Relaxed point defects in SiNAlC (P3m1)

Each is one defect in a periodic cell, named by the atoms that it adds and removes. Nearby atoms may have rearranged, and its site needn't be the most stable one. Unless it was free, the lattice is the bulk crystal's, which may come from another functional.

N in place of one Si atom (Al16C16N17Si15, charge -4, atomic moments summing to 0.6 μB), loosely relaxed in r2SCAN:
64
Lattice="7.7271 2.6767 -5.0218 -1.5454 8.0302 -5.0218 7.7271 2.6767 5.0218" pbc="T T T"
N 4.621 9.786 -8.26
N 7.737 9.783 -8.265
Al 6.181 8.918 -7.608
C 7.821 6.412 -5.734
C 4.599 6.239 -5.631
C 3.139 8.906 -5.589
C 6.189 8.922 -5.598
C 9.312 8.926 -5.622
C 10.834 11.556 -5.595
Si 3.079 7.127 -5.06
Si 9.362 7.155 -5.087
Si 12.359 12.535 -5.068
Si 6.143 7.079 -5.002
Si 4.65 9.809 -5.024
Si 7.748 9.79 -5.03
Si 10.826 9.808 -5.042
N 7.228 5.701 -4.654
N 4.628 4.476 -3.25
N 9.294 7.132 -3.286
N 13.879 9.819 -3.263
N 1.546 4.451 -3.24
N 10.846 4.457 -3.242
N 3.068 7.136 -3.239
N 6.066 7.246 -3.177
N 12.345 7.154 -3.236
N 4.637 9.823 -3.232
N 7.73 9.789 -3.231
N 10.799 9.806 -3.233
Al 7.667 6.16 -2.817
Al 6.157 3.536 -2.591
Al 9.319 3.528 -2.583
Al 3.094 3.564 -2.596
Al 1.538 6.226 -2.596
Al 10.817 6.231 -2.576
Al 4.619 6.252 -2.577
Al 3.111 8.935 -2.57
Al 9.254 8.896 -2.568
Al 12.357 8.922 -2.588
Al 10.808 11.589 -2.561
Al 6.168 8.968 -2.545
N 7.744 4.368 -2.448
C 13.746 6.149 -0.665
C 1.707 0.813 -0.644
C 6.111 3.518 -0.563
C 9.378 3.499 -0.557
C 3.142 3.55 -0.597
C 4.639 6.232 -0.578
C 10.775 6.224 -0.577
C 7.707 6.311 -0.622
C 6.182 8.944 -0.566
C 9.281 8.881 -0.576
Si 7.739 4.439 -0.422
Si 3.084 1.741 -0.053
Si 12.392 7.107 -0.058
Si 7.74 9.859 -0.052
Si 4.651 4.44 -0.008
Si 10.843 4.438 -0.013
Si 9.245 7.113 -0.039
Si 6.191 7.156 -0.049
N 7.726 4.439 1.704
N 10.841 4.469 1.789
Al 7.707 6.185 2.362
Al 6.213 3.592 2.461
Al 9.239 3.592 2.469

C in place of one Al atom (Al15C17N16Si16, charge +1), loosely relaxed in r2SCAN:
64
Lattice="7.7271 2.6767 -5.0218 -1.5454 8.0302 -5.0218 7.7271 2.6767 5.0218" pbc="T T T"
N 4.62 9.804 -8.258
N 7.723 10.117 -8.169
Al 6.173 8.972 -7.595
C 4.639 6.245 -5.606
C 7.737 6.22 -5.577
C 3.063 8.929 -5.577
C 6.168 8.91 -5.604
C 9.279 8.919 -5.617
C 10.826 11.596 -5.617
Si 7.722 9.804 -5.123
Si 7.785 4.429 -5.043
Si 3.097 7.135 -5.04
Si 6.186 7.122 -5.04
Si 9.276 7.141 -5.042
Si -0.001 7.204 -5.042
Si 4.621 9.81 -5.039
Si 10.82 9.814 -5.04
Si 12.363 12.489 -5.042
N 7.713 9.848 -3.305
N 1.537 4.506 -3.226
N 4.683 4.451 -3.225
N 3.109 7.129 -3.235
N 6.214 7.104 -3.226
N 12.348 7.1 -3.224
N 9.274 7.158 -3.236
N 4.594 9.802 -3.226
N 10.812 9.819 -3.23
N 13.935 9.848 -3.225
N 7.987 4.312 -3.147
N 10.554 4.314 -3.146
Al 6.231 3.533 -2.576
Al 3.095 3.571 -2.596
C 9.265 3.572 -2.593
Al 4.654 6.237 -2.568
Al 7.783 6.223 -2.576
Al 10.771 6.229 -2.573
Al 1.55 6.306 -2.58
Al 3.042 8.889 -2.58
Al 6.183 8.92 -2.596
Al 9.254 8.946 -2.591
Al 12.365 8.922 -2.589
Al 10.79 11.605 -2.591
C 9.273 3.571 -0.891
C 1.547 0.893 -0.655
C 3.088 3.546 -0.558
C 6.177 3.559 -0.59
C 4.644 6.242 -0.561
C 7.735 6.257 -0.591
C 10.823 6.265 -0.583
C 13.937 6.252 -0.555
C 6.201 8.937 -0.558
C 9.253 8.945 -0.555
Si 7.716 4.469 -0.101
Si 10.827 4.472 -0.101
Si 3.035 1.754 -0.02
Si 4.636 4.449 -0.014
Si 6.193 7.145 -0.015
Si 12.38 7.143 -0.018
Si 9.27 7.155 -0.017
N 7.746 4.452 1.718
N 10.783 4.458 1.717
Al 6.195 3.564 2.433
Al 9.266 3.574 2.398
Al 7.739 6.238 2.433

Al in place of one N atom (Al17C16N15Si16, charge +2), loosely relaxed in r2SCAN:
64
Lattice="7.7271 2.6767 -5.0218 -1.5454 8.0302 -5.0218 7.7271 2.6767 5.0218" pbc="T T T"
N 7.743 9.752 -8.294
N 4.67 9.861 -8.278
Al 6.173 8.932 -7.597
C 4.64 6.216 -5.583
C 3.117 8.89 -5.625
C 6.181 8.916 -5.62
C 9.269 8.898 -5.6
C 10.829 11.563 -5.621
Si 7.836 4.229 -5.471
C 7.715 6.174 -5.543
Si 9.286 7.126 -5.087
Si 4.628 9.804 -5.066
Si 7.716 9.777 -5.066
Si 10.82 9.793 -5.05
Si 12.368 12.455 -5.061
Si 3.097 7.108 -5.049
Si 6.142 7.146 -5.039
Al 7.992 5.338 -3.573
N 10.797 4.427 -3.268
N 7.722 9.764 -3.279
N 4.565 9.855 -3.27
N 1.583 4.435 -3.166
N 4.644 4.46 -3.243
N 9.147 7.018 -3.211
N 3.07 7.119 -3.245
N 12.302 7.144 -3.234
N 6.066 7.292 -3.239
N 10.816 9.808 -3.243
N 13.863 9.812 -3.146
Al 9.362 3.437 -2.578
Al 3.124 3.54 -2.573
Al 1.567 6.21 -2.576
Al 4.628 6.247 -2.585
Al 10.796 6.205 -2.564
Al 3.09 8.894 -2.601
Al 9.292 8.942 -2.606
Al 6.089 9.058 -2.629
Al 10.843 11.605 -2.6
Al 6.176 3.63 -2.536
Al 12.326 8.907 -2.541
Al 7.488 6.94 -2.07
C 1.692 0.744 -0.782
C 3.085 3.534 -0.571
C 6.171 3.56 -0.56
C 9.275 3.55 -0.589
C 4.639 6.225 -0.571
C 10.83 6.221 -0.579
C 13.899 6.184 -0.649
C 9.294 8.842 -0.601
C 6.21 8.864 -0.609
C 7.721 6.269 -0.325
Si 3.117 1.733 -0.068
Si 7.77 9.743 -0.058
Si 4.616 4.449 -0.014
Si 7.719 4.442 -0.029
Si 10.85 4.449 -0.043
Si 12.38 7.118 -0.023
Si 6.127 7.117 0.109
Si 9.322 7.106 0.066
N 10.862 4.461 1.745
N 7.732 4.419 1.805
Al 9.344 3.524 2.3
Al 6.121 3.578 2.369
Al 7.722 6.227 2.396

Al in place of one N atom (Al17C16N15Si16, charge +4), loosely relaxed in r2SCAN:
64
Lattice="7.7271 2.6767 -5.0218 -1.5454 8.0302 -5.0218 7.7271 2.6767 5.0218" pbc="T T T"
N 7.729 9.842 -8.241
N 4.648 9.862 -8.247
Al 6.172 8.959 -7.576
C 7.727 6.215 -5.624
C 4.634 6.251 -5.58
C 3.083 8.928 -5.59
C 6.184 8.913 -5.583
C 9.269 8.92 -5.588
C 10.822 11.611 -5.585
Si 4.64 4.491 -5.031
Si 3.09 7.145 -5.025
Si 6.163 7.128 -5.036
Si 9.286 7.134 -5.04
Si 4.635 9.764 -5.007
Si 7.727 9.762 -5.003
Si 10.816 9.819 -5.027
Si 12.375 12.481 -5.047
Al 7.725 4.299 -4.15
N 1.586 4.504 -3.23
N 4.651 4.46 -3.217
N 10.814 4.453 -3.212
N 3.1 7.139 -3.224
N 6.197 7.121 -3.223
N 9.251 7.114 -3.225
N 12.305 7.165 -3.208
N 4.634 9.764 -3.214
N 7.735 9.757 -3.21
N 10.815 9.821 -3.225
N 13.855 9.866 -3.223
Al 3.082 3.582 -2.555
Al 10.789 6.242 -2.553
Al 1.585 6.26 -2.563
Al 4.635 6.251 -2.57
Al 3.108 8.89 -2.559
Al 6.18 8.912 -2.556
Al 9.302 8.912 -2.567
Al 10.839 11.58 -2.563
Al 12.341 8.942 -2.547
Al 5.966 3.47 -2.365
Al 9.487 3.46 -2.37
Al 7.721 6.417 -2.432
Si 0.006 1.83 -1.268
C 1.49 0.926 -0.569
C 3.094 3.572 -0.564
C 4.631 6.251 -0.572
C 10.837 6.254 -0.56
C 13.972 6.283 -0.578
C 6.185 8.924 -0.566
C 9.274 8.935 -0.573
C 7.73 6.252 -0.473
C 6.177 3.568 -0.436
C 9.284 3.567 -0.439
Si 3.102 1.805 -0.007
Si 4.593 4.498 0.02
Si 7.731 4.467 -0.023
Si 10.866 4.494 0.021
Si 6.136 7.16 0.003
Si 9.316 7.169 -0.003
Si 7.725 9.795 -0.02
N 10.87 4.487 1.815
N 7.728 4.475 1.974
Al 6.028 3.487 2.302
Al 9.427 3.478 2.308
Al 7.718 6.45 2.296

Al in place of one N atom (Al17C16N15Si16, charge -2), loosely relaxed in r2SCAN:
64
Lattice="7.7271 2.6767 -5.0218 -1.5454 8.0302 -5.0218 7.7271 2.6767 5.0218" pbc="T T T"
N 4.535 9.74 -8.287
Al 6.184 9.045 -7.633
C 7.718 6.321 -5.749
C 4.651 6.239 -5.594
C 3.113 8.897 -5.61
C 9.291 8.926 -5.621
C 6.188 8.961 -5.633
C 10.827 11.584 -5.621
Si 7.721 4.469 -5.294
Si 9.241 7.143 -5.056
Si 6.2 7.167 -5.073
Si 10.826 9.812 -5.054
Si 12.345 12.52 -5.055
Si 3.117 7.125 -5.029
Si 4.638 9.8 -5.022
Si 7.743 9.795 -5.026
N 4.502 4.419 -3.269
N 0.127 7.031 -3.261
N 6.154 7.278 -3.27
N 9.289 7.264 -3.266
N 1.565 4.435 -3.239
N 3.154 7.104 -3.228
N 12.279 7.172 -3.221
N 4.67 9.813 -3.238
N 7.733 9.792 -3.233
N 10.815 9.818 -3.249
N 13.84 9.876 -3.22
Al 7.754 4.442 -3.114
Al 3.037 3.541 -2.558
Al 1.626 6.183 -2.584
Al 4.748 6.183 -2.616
Al 10.718 6.188 -2.611
Al 3.187 8.888 -2.584
Al 12.342 8.938 -2.566
Al 6.181 8.986 -2.558
Al 9.297 8.972 -2.576
Al 10.788 11.555 -2.575
Al 5.927 3.435 -2.452
Al 7.719 6.531 -2.455
Al 9.559 3.407 -2.441
C 1.611 0.857 -0.729
C 13.842 6.22 -0.728
C 3.066 3.554 -0.56
C 4.65 6.242 -0.594
C 10.79 6.225 -0.612
C 9.308 8.919 -0.589
C 6.185 8.957 -0.559
C 6.093 3.539 -0.468
C 9.337 3.535 -0.464
C 7.712 6.341 -0.469
Si 7.712 4.472 -0.147
Si 12.35 7.11 -0.051
Si 3.098 1.75 -0.031
Si 4.59 4.467 0.021
Si 10.847 4.461 -0.004
Si 9.289 7.148 0
Si 6.157 7.18 0.022
Si 7.764 9.829 -0.03
N 7.7 4.48 1.727
N 3.248 1.733 1.76
N 10.842 4.471 1.788
Al 6.126 3.583 2.332
Al 9.268 3.574 2.328
Al 7.689 6.291 2.333

Al in place of one N atom (Al17C16N15Si16, charge -4), loosely relaxed in r2SCAN:
64
Lattice="7.7271 2.6767 -5.0218 -1.5454 8.0302 -5.0218 7.7271 2.6767 5.0218" pbc="T T T"
N 4.742 9.512 -8.334
Al 6.203 8.588 -7.511
C 7.714 6.321 -5.706
C 4.635 6.266 -5.608
C 3.12 8.929 -5.614
C 6.185 8.952 -5.588
C 9.277 8.956 -5.645
C 10.843 11.61 -5.619
Si 6.197 7.148 -5.057
Si 9.235 7.168 -5.068
Si 7.747 9.845 -5.068
Si 10.811 9.83 -5.057
Si 12.446 12.488 -5.105
Si 7.747 4.445 -4.988
Si 3.093 7.15 -5.048
Si 4.635 9.836 -5.04
Al 7.747 2.733 -3.399
N 4.564 4.473 -3.258
N -0.071 6.797 -3.327
N 6.183 7.193 -3.297
N 9.227 7.243 -3.294
N 13.848 9.618 -3.276
N 7.732 9.817 -3.263
N 1.591 4.426 -3.228
N 3.092 7.133 -3.243
N 12.252 7.123 -3.215
N 4.647 9.803 -3.243
N 10.79 9.803 -3.247
Al 3.114 3.563 -2.56
Al 7.742 6.088 -2.607
Al 1.532 6.222 -2.608
Al 10.685 6.235 -2.603
Al 4.69 6.261 -2.618
Al 3.108 8.915 -2.584
Al 6.199 8.917 -2.644
Al 9.247 8.941 -2.583
Al 12.295 8.865 -2.572
Al 10.879 11.591 -2.584
Al 6.239 4.137 -2.327
Al 9.226 4.142 -2.334
C 1.622 0.881 -0.702
C 13.848 6.258 -0.685
C 6.178 8.844 -0.712
C 3.058 3.573 -0.573
C 4.607 6.234 -0.603
C 10.804 6.254 -0.591
C 9.291 8.936 -0.594
C 7.739 6.32 -0.498
C 6.113 3.596 -0.423
C 9.339 3.598 -0.43
Si 6.169 7.121 -0.057
Si 7.662 9.797 -0.09
Si 3.08 1.767 -0.034
Si 4.567 4.466 0.028
Si 7.734 4.502 -0.038
Si 10.875 4.482 0.008
Si 12.37 7.132 -0.041
Si 9.278 7.154 -0.005
N 3.186 1.768 1.757
N 7.735 4.44 1.782
N 10.912 4.483 1.797
Al 6.139 3.578 2.382
Al 9.314 3.579 2.372
Al 7.744 6.21 2.388

Al in place of one N atom (Al17C16N15Si16, charge +3, atomic moments summing to 0.4 μB), loosely relaxed in r2SCAN:
64
Lattice="7.7271 2.6767 -5.0218 -1.5454 8.0302 -5.0218 7.7271 2.6767 5.0218" pbc="T T T"
N 4.699 9.78 -8.323
N 7.734 9.762 -8.267
Al 6.193 8.873 -7.599
C 7.725 6.255 -5.664
C 4.643 6.194 -5.598
C 3.058 8.868 -5.642
C 6.162 8.891 -5.582
C 9.288 8.89 -5.571
C 10.838 11.555 -5.648
Si 7.694 4.443 -5.214
Si 3.088 7.086 -5.087
Si 6.181 7.106 -5.074
Si 9.267 7.104 -5.077
Si 4.581 9.781 -5.097
Si 7.727 9.759 -5.05
Si 10.858 9.794 -5.097
Si 12.381 12.441 -5.115
N 4.686 4.41 -3.255
N 3.079 7.083 -3.279
N 12.316 7.122 -3.251
N 4.515 9.819 -3.299
N 10.932 9.837 -3.292
N 1.582 4.421 -3.23
N 10.748 4.419 -3.249
N 6.27 7.081 -3.211
N 9.174 7.083 -3.202
N 7.721 9.716 -3.21
N 13.92 9.772 -3.238
Al 7.74 5.722 -2.992
Al 6.014 8.972 -2.794
Al 9.433 8.986 -2.8
Al 3.126 3.517 -2.574
Al 6.194 3.49 -2.582
Al 1.563 6.196 -2.567
Al 4.649 6.193 -2.612
Al 10.795 6.197 -2.58
Al 3.028 8.875 -2.618
Al 12.394 8.879 -2.572
Al 10.853 11.595 -2.614
Al 9.286 3.481 -2.504
Al 7.736 7.785 -1.704
C 13.906 6.184 -0.652
C 6.24 8.82 -0.691
C 9.226 8.826 -0.687
C 1.53 0.853 -0.603
C 3.073 3.524 -0.575
C 6.159 3.528 -0.598
C 4.631 6.185 -0.62
C 7.735 6.196 -0.605
C 10.845 6.183 -0.584
C 9.303 3.501 -0.528
Si 7.729 4.389 -0.069
Si 3.065 1.744 -0.035
Si 4.609 4.417 -0.033
Si 10.851 4.406 -0.017
Si 6.12 7.032 0.026
Si 9.354 7.035 0.036
Si 12.385 7.077 -0.037
Si 7.725 9.817 -0.005
N 7.72 4.419 1.747
N 10.838 4.416 1.783
Al 9.274 3.533 2.405
Al 6.139 3.562 2.377
Al 7.747 6.202 2.392

Al in place of one N atom (Al17C16N15Si16, charge +1, atomic moments summing to 0.4 μB), loosely relaxed in r2SCAN:
64
Lattice="7.7271 2.6767 -5.0218 -1.5454 8.0302 -5.0218 7.7271 2.6767 5.0218" pbc="T T T"
N 7.765 9.753 -8.276
N 4.662 9.877 -8.281
Al 6.178 8.955 -7.604
C 4.634 6.224 -5.591
C 7.708 6.208 -5.607
C 3.121 8.895 -5.633
C 6.189 8.923 -5.626
C 9.273 8.892 -5.593
C 10.828 11.564 -5.614
Si 7.737 4.283 -5.425
Si 9.26 7.107 -5.085
Si 4.64 9.812 -5.078
Si 12.358 12.477 -5.063
Si 3.095 7.118 -5.05
Si 6.154 7.144 -5.043
Si 7.726 9.769 -5.034
Si 10.816 9.792 -5.046
Al 8.136 5.112 -3.445
N 10.876 4.418 -3.267
N 4.616 4.461 -3.259
N 12.298 7.155 -3.252
N 4.601 9.858 -3.285
N 1.583 4.435 -3.186
N 9.144 6.999 -3.221
N 3.07 7.123 -3.243
N 6.03 7.311 -3.25
N 7.727 9.754 -3.249
N 10.805 9.802 -3.24
N 13.852 9.831 -3.162
Al 3.116 3.542 -2.571
Al 6.195 3.674 -2.588
Al 1.573 6.198 -2.573
Al 4.619 6.242 -2.603
Al 10.8 6.194 -2.574
Al 3.137 8.898 -2.599
Al 9.28 8.906 -2.59
Al 12.327 8.913 -2.55
Al 6.107 9.049 -2.6
Al 10.847 11.606 -2.6
Al 9.474 3.408 -2.472
Al 7.424 6.763 -2.165
C 1.639 0.789 -0.752
C 13.838 6.179 -0.707
C 3.082 3.536 -0.57
C 6.177 3.571 -0.587
C 4.64 6.235 -0.585
C 10.808 6.221 -0.586
C 6.193 8.899 -0.586
C 9.293 8.87 -0.592
C 9.303 3.532 -0.511
C 7.709 6.292 -0.348
Si 3.116 1.732 -0.066
Si 4.618 4.456 -0.029
Si 7.727 4.453 -0.037
Si 10.852 4.45 -0.018
Si 9.305 7.125 0.045
Si 12.358 7.12 -0.039
Si 7.76 9.776 -0.046
Si 6.128 7.146 0.091
N 7.725 4.436 1.792
N 10.865 4.465 1.766
Al 9.33 3.532 2.317
Al 6.117 3.581 2.344
Al 7.716 6.245 2.389

Al in place of one N atom (Al17C16N15Si16, charge -1, atomic moments summing to 0.5 μB), loosely relaxed in r2SCAN:
64
Lattice="7.7271 2.6767 -5.0218 -1.5454 8.0302 -5.0218 7.7271 2.6767 5.0218" pbc="T T T"
N 4.586 9.809 -8.271
Al 6.19 9.001 -7.626
C 7.719 6.315 -5.739
C 4.647 6.242 -5.596
C 3.118 8.903 -5.614
C 9.293 8.917 -5.612
C 6.191 8.954 -5.632
C 10.835 11.587 -5.612
Si 7.734 4.459 -5.338
Si 9.244 7.132 -5.057
Si 6.193 7.162 -5.075
Si 10.827 9.812 -5.054
Si 12.356 12.523 -5.057
Si 3.11 7.129 -5.036
Si 4.644 9.799 -5.028
Si 7.747 9.784 -5.02
N 4.491 4.444 -3.268
N 0.101 7.042 -3.257
N 6.127 7.274 -3.269
N 1.552 4.437 -3.244
Al 7.773 4.434 -3.164
N 3.124 7.121 -3.233
N 9.255 7.188 -3.25
N 12.295 7.174 -3.227
N 4.663 9.824 -3.243
N 7.736 9.774 -3.232
N 10.817 9.818 -3.248
N 13.846 9.86 -3.227
Al 3.024 3.546 -2.563
Al 1.609 6.183 -2.584
Al 4.698 6.212 -2.618
Al 10.757 6.203 -2.605
Al 3.179 8.903 -2.584
Al 9.298 8.945 -2.58
Al 12.344 8.936 -2.565
Al 6.17 8.993 -2.563
Al 10.813 11.569 -2.58
Al 9.584 3.393 -2.417
Al 5.878 3.493 -2.433
Al 7.644 6.547 -2.434
C 1.62 0.852 -0.738
C 13.846 6.222 -0.718
C 3.073 3.554 -0.564
C 4.646 6.243 -0.599
C 10.797 6.226 -0.61
C 6.187 8.95 -0.564
C 9.305 8.912 -0.592
C 6.115 3.548 -0.481
C 7.714 6.318 -0.481
C 9.344 3.53 -0.449
Si 7.726 4.464 -0.112
Si 12.35 7.12 -0.053
Si 3.103 1.751 -0.037
Si 4.595 4.473 0.014
Si 10.857 4.463 0.002
Si 9.292 7.143 -0.006
Si 6.153 7.172 0.014
Si 7.764 9.824 -0.036
N 7.714 4.471 1.741
N 3.227 1.749 1.765
N 10.86 4.477 1.789
Al 6.134 3.585 2.34
Al 9.293 3.559 2.321
Al 7.692 6.283 2.341

Al in place of one N atom (Al17C16N15Si16, charge -3, atomic moments summing to 0.3 μB), loosely relaxed in r2SCAN:
64
Lattice="7.7271 2.6767 -5.0218 -1.5454 8.0302 -5.0218 7.7271 2.6767 5.0218" pbc="T T T"
N 4.739 9.573 -8.354
Al 6.195 8.636 -7.534
C 7.719 6.294 -5.683
C 4.639 6.251 -5.604
C 3.119 8.919 -5.621
C 6.186 8.934 -5.602
C 9.275 8.942 -5.648
C 10.826 11.592 -5.627
Si 3.097 7.142 -5.052
Si 9.242 7.16 -5.064
Si 7.746 9.831 -5.066
Si 10.81 9.82 -5.06
Si 12.402 12.464 -5.127
Si 7.74 4.449 -5.039
Si 6.195 7.139 -5.047
Si 4.634 9.824 -5.043
Al 7.752 2.801 -3.401
N 4.556 4.477 -3.252
N 10.918 4.455 -3.262
N -0.074 6.848 -3.347
N 6.182 7.194 -3.289
N 9.235 7.244 -3.294
N 13.854 9.649 -3.258
N 7.732 9.81 -3.264
N 1.574 4.436 -3.224
N 3.088 7.135 -3.249
N 12.261 7.135 -3.206
N 4.651 9.795 -3.246
N 10.799 9.819 -3.248
Al 3.103 3.571 -2.558
Al 7.741 6.097 -2.599
Al 1.526 6.238 -2.617
Al 10.696 6.244 -2.602
Al 4.679 6.265 -2.619
Al 3.107 8.914 -2.593
Al 6.2 8.917 -2.639
Al 9.257 8.943 -2.595
Al 12.299 8.877 -2.569
Al 10.881 11.609 -2.591
Al 6.216 4.143 -2.314
Al 9.25 4.149 -2.316
C 1.619 0.859 -0.696
C 13.848 6.233 -0.684
C 6.18 8.86 -0.695
C 3.063 3.564 -0.571
C 4.615 6.23 -0.6
C 10.804 6.242 -0.587
C 9.305 8.917 -0.607
C 7.735 6.308 -0.499
C 6.117 3.587 -0.415
C 9.334 3.59 -0.419
Si 7.709 9.768 -0.11
Si 3.087 1.759 -0.029
Si 4.575 4.46 0.035
Si 7.731 4.492 -0.021
Si 10.866 4.475 0.018
Si 6.174 7.118 -0.045
Si 9.277 7.143 -0.005
Si 12.366 7.12 -0.031
N 7.732 4.44 1.793
N 10.903 4.488 1.804
Al 6.138 3.569 2.376
Al 9.313 3.57 2.369
Al 7.74 6.209 2.396

Al in place of one N atom (Al17C16N15Si16, charge -5, atomic moments summing to 0.4 μB), loosely relaxed in r2SCAN:
64
Lattice="7.7271 2.6767 -5.0218 -1.5454 8.0302 -5.0218 7.7271 2.6767 5.0218" pbc="T T T"
N 4.766 9.399 -8.359
Al 6.213 8.531 -7.514
C 7.711 6.32 -5.701
C 9.275 8.964 -5.656
C 4.637 6.274 -5.613
C 3.122 8.933 -5.624
C 6.186 8.966 -5.598
C 10.841 11.614 -5.623
Si 6.199 7.161 -5.062
Si 9.228 7.175 -5.071
Si 10.804 9.836 -5.053
Si 4.632 9.851 -5.052
Si 7.747 9.859 -5.081
Si 12.457 12.479 -5.092
Si 3.095 7.156 -5.046
Si 7.751 4.407 -4.939
Al 7.729 2.707 -3.31
N 4.553 4.503 -3.261
N -0.083 6.719 -3.341
N 6.179 7.222 -3.31
N 9.212 7.271 -3.305
N 4.646 9.812 -3.25
N 7.732 9.83 -3.271
N 1.601 4.414 -3.221
N 3.1 7.137 -3.242
N 12.221 7.117 -3.21
N 10.772 9.798 -3.245
Al 6.198 8.934 -2.653
Al 3.129 3.567 -2.56
Al 7.748 6.1 -2.585
Al 1.534 6.218 -2.615
Al 10.638 6.221 -2.589
Al 4.714 6.266 -2.602
Al 3.112 8.92 -2.587
Al 12.281 8.859 -2.576
Al 9.235 8.951 -2.577
Al 10.894 11.584 -2.589
Al 9.231 4.167 -2.359
Al 6.242 4.182 -2.342
C 1.624 0.874 -0.707
C 13.852 6.254 -0.685
C 6.181 8.842 -0.728
C 3.053 3.575 -0.576
C 4.597 6.242 -0.591
C 10.816 6.271 -0.582
C 9.292 8.941 -0.589
C 7.746 6.331 -0.492
C 6.107 3.613 -0.418
C 9.342 3.613 -0.431
Si 7.733 4.513 -0.054
Si 6.17 7.116 -0.055
Si 7.651 9.795 -0.071
Si 3.079 1.766 -0.035
Si 4.561 4.471 0.034
Si 10.875 4.497 0.003
Si 12.378 7.139 -0.034
Si 9.287 7.158 0.004
N 3.208 1.77 1.742
N 6.125 6.89 1.74
N 7.738 4.435 1.775
N 10.929 4.487 1.795
Al 6.128 3.586 2.377
Al 9.318 3.586 2.366
Al 7.752 6.194 2.397

Al in place of one C atom (Al17C15N16Si16, charge -1), loosely relaxed in r2SCAN:
64
Lattice="7.7271 2.6767 -5.0218 -1.5454 8.0302 -5.0218 7.7271 2.6767 5.0218" pbc="T T T"
N 4.677 9.843 -8.243
Al 6.214 8.953 -7.575
C 4.648 6.243 -5.596
C 7.719 6.273 -5.625
C 9.32 8.839 -5.573
C 3.134 8.899 -5.625
C 6.153 8.852 -5.573
C 10.917 11.606 -5.573
Si 7.679 4.496 -5.129
Si 4.654 4.495 -5.028
Si 3.108 7.133 -5.04
Si 6.163 7.114 -5.028
Si 9.283 7.089 -5.036
Si 7.736 9.63 -4.957
Si 4.646 9.816 -5.031
Si 10.818 9.819 -5.031
Si 12.414 12.514 -5.035
N 7.646 4.513 -3.361
N 0.018 7.037 -3.36
N 1.549 4.464 -3.231
N 4.647 4.481 -3.224
N 3.088 7.145 -3.222
N 6.174 7.126 -3.224
N 9.273 7.096 -3.222
N 12.329 7.152 -3.226
N 4.639 9.818 -3.231
N 10.821 9.819 -3.229
N 13.884 9.845 -3.226
Al 9.279 3.57 -3.132
N 7.739 9.741 -3.145
Al 3.103 3.603 -2.575
Al 6.202 3.593 -2.56
Al 7.721 6.224 -2.561
Al 10.812 6.211 -2.553
Al 1.538 6.255 -2.564
Al 4.634 6.252 -2.563
Al 3.082 8.931 -2.563
Al 6.162 8.903 -2.575
Al 9.307 8.883 -2.575
Al 12.362 8.928 -2.571
Al 10.873 11.597 -2.573
Al 9.27 3.576 -0.831
C 1.556 0.888 -0.556
C 3.076 3.569 -0.609
C 6.084 3.581 -0.554
C 13.887 6.247 -0.603
C 4.63 6.255 -0.566
C 7.672 6.331 -0.556
C 10.868 6.314 -0.55
C 6.178 8.943 -0.61
C 9.321 8.904 -0.605
Si 3.161 1.802 -0.106
Si 7.752 9.748 -0.108
Si 4.579 4.47 -0.009
Si 9.279 7.137 -0.009
Si 6.151 7.191 -0.009
Si 7.557 4.564 0.066
Si 10.985 4.553 0.063
N 3.19 1.827 1.663
N 7.661 4.504 1.879
N 10.892 4.495 1.877
Al 9.279 3.57 2.342
Al 6.137 3.567 2.446
Al 7.711 6.293 2.445

Si in place of one N atom (Al16C16N15Si17, charge +1), loosely relaxed in r2SCAN:
64
Lattice="7.7271 2.6767 -5.0218 -1.5454 8.0302 -5.0218 7.7271 2.6767 5.0218" pbc="T T T"
N 4.556 9.686 -8.219
Al 6.178 8.917 -7.611
C 7.756 6.345 -5.759
C 4.656 6.224 -5.587
C 3.126 8.898 -5.586
C 6.187 8.929 -5.615
C 9.301 8.921 -5.623
C 10.846 11.594 -5.611
Si 7.923 4.556 -5.48
Si 9.289 7.149 -5.069
Si 6.184 7.15 -5.068
Si 7.741 9.776 -5.056
Si 10.835 9.803 -5.051
Si 4.623 4.465 -4.987
Si 3.108 7.113 -5.036
Si 4.652 9.785 -4.99
Si 12.383 12.451 -4.981
Si 7.49 4.283 -3.389
N 1.547 4.428 -3.285
N 0.065 7.009 -3.268
N 9.259 7.126 -3.263
N 6.124 7.22 -3.263
N 7.731 9.765 -3.262
N 13.865 9.807 -3.254
N 4.495 4.425 -3.2
N 10.846 4.409 -3.249
N 3.105 7.114 -3.236
N 12.341 7.125 -3.182
N 4.641 9.821 -3.182
N 10.806 9.758 -3.247
Al 3 3.523 -2.574
Al 1.596 6.175 -2.598
Al 4.648 6.214 -2.585
Al 10.787 6.198 -2.595
Al 7.652 6.426 -2.563
Al 3.121 8.888 -2.577
Al 9.279 8.896 -2.6
Al 12.35 8.908 -2.563
Al 6.172 8.95 -2.564
Al 10.772 11.492 -2.563
Al 9.432 3.371 -2.549
Al 5.801 3.335 -2.353
C 1.665 0.836 -0.735
C 3.098 3.542 -0.566
C 9.298 3.544 -0.563
C 4.646 6.221 -0.582
C 7.732 6.243 -0.576
C 10.848 6.218 -0.607
C 6.193 8.917 -0.568
C 9.304 8.893 -0.611
C 6.141 3.533 -0.457
C 14.003 6.279 -0.38
Si 7.724 4.439 -0.063
Si 3.131 1.752 -0.031
Si 4.62 4.456 0.034
Si 10.854 4.45 -0.031
Si 6.167 7.129 -0.02
Si 9.304 7.119 -0.049
Si 7.762 9.774 -0.047
N 10.846 4.441 1.764
N 7.739 4.455 1.782
Al 9.318 3.52 2.315
Al 7.708 6.291 2.316
Al 6.185 3.577 2.401
